Relaxed structures: P63mc AlN(10-10) on Pnnm OsSb2(110)

6 cells of AlN(10-10) on 3 of OsSb2(110), with [1-210] along [1-10]; the film is strained by −2.7% and −3.7% in the plane and +2.1% along its normal. The learned potential PET-MAD placed the film on the substrate, for up to three pairs of terminations. DFT then relaxed up to 6 Å on each side of the interface, with the rest of the substrate held and the rest of the film rigid, and the same atoms of each slab alone.

The interface (84 Al, 84 N, 30 Os and 60 Sb atoms), relaxed in r2SCAN+rVV10:
258
Lattice="0 8.9629 0 -9.6767 0 0 0 0 53.76" pbc="T T F"
Sb -6.454 3.891 6.57
Sb -3.228 3.891 6.57
Sb -0.003 3.891 6.57
Sb -8.066 8.832 7.519
Sb -4.84 8.832 7.519
Sb -1.615 8.832 7.519
Os -8.068 2.426 8.206
Os -4.843 2.426 8.206
Os -1.617 2.426 8.206
Os -6.454 6.877 8.302
Os -3.228 6.877 8.302
Os -0.002 6.877 8.302
Sb -8.064 4.96 9.122
Sb -4.838 4.96 9.122
Sb -1.613 4.96 9.122
Sb -6.451 1.857 10.258
Sb -3.226 1.857 10.258
Sb 0 1.857 10.258
Sb -6.452 7.958 10.67
Sb -3.227 7.958 10.67
Sb -0.001 7.958 10.67
Sb -8.064 4.855 11.941
Sb -4.838 4.855 11.941
Sb -1.613 4.855 11.941
Os -6.451 2.887 12.73
Os -3.226 2.887 12.73
Os 0 2.887 12.73
Os -8.064 7.368 12.73
Os -4.838 7.368 12.73
Os -1.613 7.368 12.73
Sb -8.064 0.919 13.518
Sb -4.838 0.919 13.518
Sb -1.613 0.919 13.518
Sb -6.451 6.819 14.777
Sb -3.226 6.819 14.777
Sb 0 6.819 14.777
Sb -6.451 3.968 15.132
Sb -3.226 3.968 15.132
Sb 0 3.968 15.132
Sb -8.064 0.905 16.391
Sb -4.838 0.905 16.391
Sb -1.613 0.905 16.391
Os -8.064 3.418 17.179
Os -4.838 3.418 17.179
Os -1.613 3.418 17.179
Os -6.451 7.9 17.179
Os -3.226 7.9 17.179
Os 0 7.9 17.179
Sb -8.064 5.932 17.968
Sb -4.838 5.932 17.968
Sb -1.613 5.932 17.968
Sb -6.451 2.869 19.227
Sb -3.226 2.869 19.227
Sb 0 2.869 19.227
Sb -6.451 0.018 19.582
Sb -3.226 0.018 19.582
Sb 0 0.018 19.582
Sb -8.064 5.918 20.841
Sb -4.838 5.918 20.841
Sb -1.613 5.918 20.841
Os -6.451 3.95 21.629
Os -3.226 3.95 21.629
Os 0 3.95 21.629
Os -8.064 8.431 21.629
Os -4.838 8.431 21.629
Os -1.613 8.431 21.629
Sb -8.064 1.982 22.418
Sb -4.838 1.982 22.418
Sb -1.613 1.982 22.418
Sb -6.452 7.84 23.715
Sb -3.221 7.842 23.7
Sb -0.006 7.882 23.736
Sb -9.659 5.032 24.053
Sb -6.423 4.993 24.081
Sb -3.199 4.99 24.091
Sb -7.994 1.866 25.151
Sb -1.671 1.908 25.166
Sb -4.826 1.898 25.282
Os -8.039 4.43 26.05
Os -3.205 8.922 26.04
Os -0.044 0.111 26.093
Os -1.578 4.394 26.102
Os -4.808 4.489 26.139
Os -6.448 8.89 26.063
Sb -4.813 6.988 27.027
Sb -1.62 6.988 27.084
Sb -8.161 6.945 27.173
Sb -9.582 2.78 27.501
Sb -6.497 3.126 27.745
Sb -3.066 3.199 27.873
N -1.684 6.876 29.525
Al -9.481 6.866 29.703
N -6.629 0.888 29.847
N -1.785 0.931 29.81
N -6.581 3.827 29.813
N -1.929 3.846 29.806
N -6.707 6.841 29.833
Al -4.917 6.89 29.765
Al -0.009 0.915 29.886
Al -0.076 3.813 29.908
Al -4.859 0.897 29.959
Al -4.766 3.878 30.003
Al -2.337 5.448 30.59
Al -2.305 8.351 30.557
N -9.087 5.33 30.682
Al -7.213 5.351 30.674
N -4.204 5.445 30.703
N -4.183 8.331 30.678
N -9.06 8.36 30.703
Al -7.193 8.354 30.685
Al -7.194 2.334 30.763
Al -2.358 2.328 30.785
N -9.054 2.379 30.82
N -4.217 2.363 30.842
N -1.813 5.38 32.44
N -1.819 8.333 32.448
N -6.652 5.342 32.491
Al -9.626 5.368 32.506
Al -4.784 5.387 32.522
Al -9.631 8.342 32.502
N -6.636 8.343 32.514
Al -4.769 8.341 32.506
Al -9.623 2.367 32.59
N -6.652 2.377 32.56
Al -4.799 2.371 32.611
N -1.8 2.38 32.562
Al -7.194 6.85 33.447
Al -2.351 6.859 33.437
N -9.068 0.856 33.486
Al -7.199 0.86 33.468
N -4.218 0.861 33.487
Al -2.35 0.857 33.452
N -9.073 3.887 33.484
Al -7.207 3.876 33.472
N -4.223 3.894 33.48
Al -2.354 3.895 33.451
N -9.068 6.853 33.462
N -4.221 6.86 33.475
Al -9.619 0.879 35.267
N -6.648 0.879 35.252
Al -4.781 0.879 35.267
N -1.81 0.879 35.252
Al -9.619 3.867 35.267
N -6.648 3.867 35.252
Al -4.781 3.867 35.267
N -1.81 3.867 35.252
Al -9.619 6.855 35.267
N -6.648 6.854 35.252
Al -4.781 6.855 35.267
N -1.81 6.854 35.252
N -9.068 2.373 36.219
Al -7.2 2.373 36.205
N -4.229 2.373 36.219
Al -2.362 2.373 36.205
N -9.068 5.361 36.219
Al -7.2 5.361 36.205
N -4.229 5.361 36.219
Al -2.362 5.361 36.205
N -9.068 8.349 36.219
Al -7.2 8.348 36.205
N -4.229 8.349 36.219
Al -2.362 8.348 36.205
Al -9.619 2.373 38.009
N -6.648 2.373 37.994
Al -4.781 2.373 38.009
N -1.81 2.373 37.994
Al -9.619 5.361 38.009
N -6.648 5.361 37.994
Al -4.781 5.361 38.009
N -1.81 5.361 37.994
Al -9.619 8.348 38.009
N -6.648 8.348 37.994
Al -4.781 8.348 38.009
N -1.81 8.348 37.994
Al -7.2 0.879 38.946
Al -2.362 0.879 38.946
Al -7.2 3.867 38.946
Al -2.362 3.867 38.946
Al -7.2 6.854 38.946
Al -2.362 6.854 38.946
N -9.068 0.879 38.961
N -4.229 0.879 38.961
N -9.068 3.867 38.961
N -4.229 3.867 38.961
N -9.068 6.855 38.961
N -4.229 6.855 38.961
N -6.648 0.879 40.736
N -1.81 0.879 40.736
N -6.648 3.867 40.736
N -1.81 3.867 40.736
N -6.648 6.854 40.736
N -1.81 6.854 40.736
Al -9.619 0.879 40.751
Al -4.781 0.879 40.751
Al -9.619 3.867 40.751
Al -4.781 3.867 40.751
Al -9.619 6.855 40.751
Al -4.781 6.855 40.751
N -9.068 2.373 41.703
Al -7.2 2.373 41.688
N -4.229 2.373 41.703
Al -2.362 2.373 41.688
N -9.068 5.361 41.703
Al -7.2 5.361 41.688
N -4.229 5.361 41.703
Al -2.362 5.361 41.688
N -9.068 8.349 41.703
Al -7.2 8.348 41.688
N -4.229 8.349 41.703
Al -2.362 8.348 41.688
Al -9.611 2.373 43.499
N -6.643 2.372 43.475
Al -4.773 2.373 43.499
N -1.804 2.372 43.475
Al -9.611 5.36 43.499
N -6.643 5.359 43.475
Al -4.773 5.36 43.499
N -1.804 5.359 43.475
Al -9.611 8.348 43.499
N -6.643 8.347 43.475
Al -4.773 8.348 43.499
N -1.804 8.347 43.475
N -9.069 0.879 44.446
Al -7.214 0.878 44.39
N -4.23 0.879 44.446
Al -2.375 0.878 44.39
N -9.069 3.866 44.446
Al -7.214 3.866 44.39
N -4.23 3.866 44.446
Al -2.375 3.866 44.39
N -9.069 6.854 44.446
Al -7.214 6.853 44.39
N -4.23 6.854 44.446
Al -2.375 6.853 44.39
N -6.625 0.878 46.212
N -1.786 0.878 46.212
N -6.625 3.865 46.212
N -1.786 3.865 46.212
N -6.625 6.853 46.212
N -1.786 6.853 46.212
Al -9.6 0.878 46.308
Al -4.761 0.878 46.308
Al -9.6 3.866 46.308
Al -4.761 3.866 46.308
Al -9.6 6.853 46.308
Al -4.761 6.853 46.308
Al -7.324 2.372 46.945
Al -2.486 2.372 46.945
Al -7.324 5.36 46.945
Al -2.486 5.36 46.945
Al -7.324 8.347 46.945
Al -2.486 8.347 46.945
N -9.062 2.372 47.174
N -4.224 2.372 47.174
N -9.062 5.36 47.174
N -4.224 5.36 47.174
N -9.062 8.347 47.174
N -4.224 8.347 47.174

The strained slab of P63mc AlN(10-10) alone (84 Al and 84 N atoms), relaxed in r2SCAN+rVV10:
168
Lattice="0 8.9629 0 -9.6767 0 0 0 0 30.72" pbc="T T F"
N -6.598 0.91 6.65
N -1.76 0.91 6.65
N -6.598 3.898 6.65
N -1.76 3.897 6.65
N -6.598 6.885 6.65
N -1.76 6.885 6.65
Al -4.862 0.91 6.886
Al -0.024 0.91 6.886
Al -4.862 3.898 6.886
Al -0.024 3.898 6.886
Al -4.862 6.885 6.886
Al -0.024 6.885 6.886
Al -7.137 2.404 7.516
Al -2.298 2.404 7.516
Al -7.137 5.391 7.516
Al -2.298 5.391 7.516
Al -7.137 8.379 7.516
Al -2.298 8.379 7.516
N -8.999 2.404 7.624
N -4.161 2.404 7.624
N -8.999 5.392 7.624
N -4.161 5.392 7.624
N -8.999 8.379 7.624
N -4.161 8.379 7.624
Al -9.588 2.404 9.441
N -6.606 2.404 9.382
Al -4.749 2.404 9.441
N -1.768 2.404 9.382
Al -9.587 5.392 9.441
N -6.606 5.392 9.382
Al -4.749 5.392 9.441
N -1.768 5.392 9.382
Al -9.587 8.379 9.441
N -6.606 8.379 9.382
Al -4.749 8.379 9.441
N -1.768 8.38 9.382
Al -7.148 0.91 10.33
Al -2.31 0.91 10.33
Al -7.148 3.898 10.33
Al -2.31 3.898 10.33
Al -7.148 6.886 10.33
Al -2.31 6.886 10.33
N -9.02 0.91 10.363
N -4.181 0.91 10.363
N -9.019 3.898 10.363
N -4.181 3.898 10.363
N -9.019 6.886 10.363
N -4.181 6.886 10.363
Al -9.577 0.911 12.149
N -6.606 0.911 12.135
Al -4.739 0.911 12.149
N -1.768 0.911 12.135
Al -9.577 3.899 12.149
N -6.606 3.898 12.135
Al -4.739 3.899 12.149
N -1.768 3.898 12.135
Al -9.577 6.886 12.149
N -6.606 6.886 12.135
Al -4.739 6.886 12.149
N -1.768 6.886 12.135
N -9.026 2.405 13.102
Al -7.158 2.404 13.087
N -4.187 2.405 13.102
Al -2.32 2.404 13.087
N -9.026 5.393 13.102
Al -7.158 5.392 13.087
N -4.187 5.393 13.102
Al -2.32 5.392 13.087
N -9.026 8.38 13.102
Al -7.158 8.38 13.087
N -4.187 8.38 13.102
Al -2.32 8.38 13.087
Al -9.577 2.405 14.891
N -6.606 2.404 14.876
Al -4.739 2.405 14.891
N -1.768 2.404 14.876
Al -9.577 5.392 14.891
N -6.606 5.392 14.876
Al -4.739 5.392 14.891
N -1.768 5.392 14.876
Al -9.577 8.38 14.891
N -6.606 8.38 14.876
Al -4.739 8.38 14.891
N -1.768 8.38 14.876
N -9.026 0.911 15.844
Al -7.158 0.911 15.829
N -4.187 0.911 15.844
Al -2.32 0.911 15.829
N -9.026 3.899 15.844
Al -7.158 3.898 15.829
N -4.187 3.899 15.844
Al -2.32 3.898 15.829
N -9.026 6.886 15.844
Al -7.158 6.886 15.829
N -4.187 6.886 15.844
Al -2.32 6.886 15.829
Al -9.577 0.911 17.633
N -6.606 0.911 17.618
Al -4.739 0.911 17.633
N -1.768 0.911 17.618
Al -9.577 3.899 17.633
N -6.606 3.898 17.618
Al -4.739 3.899 17.633
N -1.768 3.898 17.618
Al -9.577 6.886 17.633
N -6.606 6.886 17.618
Al -4.739 6.886 17.633
N -1.768 6.886 17.618
N -9.026 2.405 18.585
Al -7.158 2.404 18.571
N -4.187 2.405 18.585
Al -2.32 2.404 18.571
N -9.026 5.393 18.585
Al -7.158 5.392 18.571
N -4.187 5.393 18.585
Al -2.32 5.392 18.571
N -9.026 8.38 18.585
Al -7.158 8.38 18.571
N -4.187 8.38 18.585
Al -2.32 8.38 18.571
Al -9.569 2.404 20.381
N -6.601 2.403 20.357
Al -4.731 2.404 20.381
N -1.762 2.403 20.357
Al -9.569 5.392 20.381
N -6.601 5.391 20.357
Al -4.731 5.392 20.381
N -1.762 5.391 20.357
Al -9.569 8.379 20.381
N -6.601 8.379 20.357
Al -4.731 8.379 20.381
N -1.762 8.379 20.357
N -9.027 0.91 21.328
Al -7.172 0.91 21.272
N -4.188 0.91 21.328
Al -2.333 0.91 21.272
N -9.027 3.898 21.328
Al -7.172 3.897 21.272
N -4.188 3.898 21.328
Al -2.333 3.897 21.272
N -9.027 6.885 21.328
Al -7.172 6.885 21.272
N -4.188 6.885 21.328
Al -2.333 6.885 21.272
N -6.582 0.909 23.095
N -1.744 0.909 23.095
N -6.582 3.897 23.095
N -1.744 3.897 23.095
N -6.582 6.885 23.095
N -1.744 6.885 23.095
Al -9.558 0.91 23.191
Al -4.719 0.91 23.191
Al -9.558 3.897 23.191
Al -4.719 3.897 23.191
Al -9.558 6.885 23.191
Al -4.719 6.885 23.191
Al -7.282 2.404 23.827
Al -2.444 2.404 23.827
Al -7.282 5.391 23.827
Al -2.444 5.391 23.827
Al -7.282 8.379 23.827
Al -2.444 8.379 23.827
N -9.02 2.403 24.056
N -4.182 2.403 24.056
N -9.02 5.391 24.056
N -4.182 5.391 24.056
N -9.02 8.379 24.056
N -4.182 8.379 24.056
